Relaxed surfaces of TiO2 (I41/amd)

Miller indices refer to the conventional cell with roughly a = 3.8 Å, c = 9.6 Å. A slab's termination, or an adsorbate's site, needn't be the most stable one. Unless it was free, the lattice is the bulk crystal's, which may come from another functional.

A (101) slab with H2O added as an adsorbate (2 H, 25 O and 12 Ti atoms), relaxed in r2SCAN+U with the first 12 atoms held:
39
Lattice="1.892 5.1644 0 -7.5679 0 0 0 0 24.0786" pbc="T T F"
O -5.684 2.237 6.133
O -1.9 2.237 6.133
O -3.79 4.342 6.811
O -0.006 4.342 6.811
Ti -5.682 3.831 7.027
Ti -1.898 3.831 7.027
O -3.79 0.639 7.511
O -0.006 0.639 7.511
Ti -5.682 1.042 7.526
Ti -1.898 1.042 7.527
O -5.68 2.853 8.518
O -1.896 2.853 8.518
O -5.694 0.606 9.575
O -1.88 0.607 9.613
Ti -1.885 2.294 10.463
Ti -5.699 2.407 10.456
O -3.786 2.771 10.494
O -0.001 2.753 10.547
Ti -3.753 4.627 11.047
O -5.674 4.252 11.107
O -1.893 4.282 11.053
Ti -0.025 4.616 11.26
O -5.665 1.284 11.98
O -1.915 1.288 12.017
O -3.715 4.227 13.063
O -0.047 4.234 13.151
Ti -5.763 1.004 13.865
Ti -1.896 0.785 14.009
O -3.794 1.284 14.031
O -0.013 1.254 13.988
Ti -3.737 3.161 14.478
O -5.656 2.75 14.681
O -1.938 2.758 14.826
Ti -0.023 3.149 15.024
O -3.883 4.885 15.478
O 0.052 4.916 15.529
H -4.538 5.153 16.136
O 0.064 2.272 16.644
H -0.732 1.851 16.986

A (101) slab with H2O added as an adsorbate (2 H, 25 O and 12 Ti atoms), relaxed in r2SCAN+U with the first 12 atoms held:
39
Lattice="1.892 5.1644 0 -7.5679 0 0 0 0 24.0786" pbc="T T F"
O -5.684 2.237 6.133
O -1.9 2.237 6.133
O -3.79 4.342 6.811
O -0.006 4.342 6.811
Ti -5.682 3.831 7.027
Ti -1.898 3.831 7.027
O -3.79 0.639 7.511
O -0.006 0.639 7.511
Ti -5.682 1.042 7.526
Ti -1.898 1.042 7.527
O -5.68 2.853 8.518
O -1.896 2.853 8.518
O -5.689 0.611 9.573
O -1.893 0.603 9.597
Ti -1.897 2.345 10.473
Ti -5.684 2.372 10.477
O -3.787 2.777 10.519
O -0.006 2.761 10.556
O -1.895 4.268 11.045
O -5.683 4.267 11.066
Ti -3.78 4.673 11.083
Ti -0.012 4.665 11.15
O -5.653 1.27 11.982
O -1.921 1.269 12
O -3.771 4.215 13.056
O -0.023 4.213 13.138
Ti -5.692 0.904 13.994
Ti -1.89 0.876 14.011
O -0.006 1.326 13.975
O -3.784 1.295 14.059
Ti -3.781 3.268 14.56
Ti -0.006 3.254 14.72
O -5.664 2.737 14.784
O -1.913 2.757 14.807
O -3.846 4.896 15.434
O 0.066 4.927 15.495
H -6.801 1.514 16.699
H -0.756 1.482 16.676
O -0.006 2.097 16.687

A (101) slab with NH3 added as an adsorbate (3 H, 1 N, 24 O and 12 Ti atoms), relaxed in r2SCAN+U with the first 12 atoms held:
40
Lattice="1.892 5.1644 0 -7.5679 0 0 0 0 24.0786" pbc="T T F"
O -5.684 2.237 6.133
O -1.9 2.237 6.133
O -3.79 4.342 6.811
O -0.006 4.342 6.811
Ti -5.682 3.831 7.027
Ti -1.898 3.831 7.027
O -3.79 0.639 7.511
O -0.006 0.639 7.511
Ti -5.682 1.042 7.526
Ti -1.898 1.042 7.527
O -5.68 2.853 8.518
O -1.896 2.853 8.518
O -5.678 0.606 9.62
O -1.911 0.609 9.574
Ti -5.68 2.331 10.438
Ti -1.892 2.375 10.49
O 0.002 2.778 10.486
O -3.788 2.762 10.554
O -5.678 4.276 11.076
O -1.897 4.262 11.09
Ti 0.012 4.653 11.071
Ti -3.801 4.603 11.227
O -5.691 1.312 12.003
O -1.846 1.271 11.983
O -0.019 4.205 13.046
O -3.804 4.284 13.18
Ti -5.662 0.897 13.879
Ti -1.874 0.872 14.008
O -3.765 1.324 13.964
O 0.019 1.253 14.042
Ti 0.016 3.233 14.537
O -1.853 2.702 14.801
O -5.692 2.774 14.751
Ti -3.775 3.052 14.913
O -0.008 4.848 15.422
O -3.626 4.994 15.544
H -4.927 0.178 16.227
N -3.841 2.379 16.724
H -2.993 2.239 17.258
H -4.604 2.634 17.339

A (101) slab with NH3 added as an adsorbate (3 H, 1 N, 24 O and 12 Ti atoms), relaxed in r2SCAN+U with the first 12 atoms held:
40
Lattice="1.892 5.1644 0 -7.5679 0 0 0 0 24.0786" pbc="T T F"
O -5.684 2.237 6.133
O -1.9 2.237 6.133
O -3.79 4.342 6.811
O -0.006 4.342 6.811
Ti -5.682 3.831 7.027
Ti -1.898 3.831 7.027
O -3.79 0.639 7.511
O -0.006 0.639 7.511
Ti -5.682 1.042 7.526
Ti -1.898 1.042 7.527
O -5.68 2.853 8.518
O -1.896 2.853 8.518
O -5.68 0.603 9.595
O -1.903 0.611 9.571
Ti -5.68 2.339 10.475
Ti -1.9 2.366 10.48
O -0.003 2.767 10.524
O -3.79 2.756 10.553
O -5.68 4.266 11.042
O -1.899 4.264 11.052
Ti -3.795 4.66 11.144
Ti 0.004 4.669 11.075
O -5.692 1.263 12.003
O -1.879 1.261 11.989
O -0.001 4.199 13.04
O -3.799 4.198 13.119
Ti -5.678 0.831 14.015
Ti -1.903 0.857 14.008
O -3.786 1.278 14.024
O -0.001 1.242 14.065
Ti 0.003 3.223 14.525
Ti -3.789 3.205 14.695
O -5.701 2.726 14.763
O -1.874 2.704 14.763
O -0.036 4.826 15.433
O -3.73 4.88 15.494
H -4.255 1.306 16.668
N -3.843 2.232 16.768
H -2.917 2.12 17.16
H -4.41 2.77 17.411

A (101) slab (24 O and 12 Ti atoms), relaxed in r2SCAN+U with the first 12 atoms held:
36
Lattice="1.892 5.1644 0 -7.5679 0 0 0 0 24.0786" pbc="T T F"
O -5.684 2.237 6.133
O -1.9 2.237 6.133
O -3.79 4.342 6.811
O -0.006 4.342 6.811
Ti -5.682 3.831 7.027
Ti -1.898 3.831 7.027
O -3.79 0.639 7.511
O -0.006 0.639 7.511
Ti -5.682 1.042 7.526
Ti -1.898 1.042 7.527
O -5.68 2.853 8.518
O -1.896 2.853 8.518
O -5.683 0.605 9.578
O -1.899 0.605 9.578
Ti -5.682 2.348 10.487
Ti -1.897 2.348 10.487
O -3.788 2.755 10.538
O -0.004 2.754 10.539
O -5.681 4.261 11.038
O -1.897 4.262 11.036
Ti -3.787 4.667 11.091
Ti -0.003 4.667 11.091
O -5.678 1.246 12.001
O -1.893 1.246 12
O -3.79 4.163 13.059
O -0.007 4.162 13.059
Ti -5.681 0.805 14.052
Ti -1.897 0.805 14.051
O -3.787 1.208 14.067
O -0.004 1.208 14.069
Ti -3.788 3.182 14.55
Ti -0.004 3.181 14.55
O -5.68 2.672 14.764
O -1.897 2.672 14.763
O -3.785 4.774 15.446
O -0.002 4.774 15.445
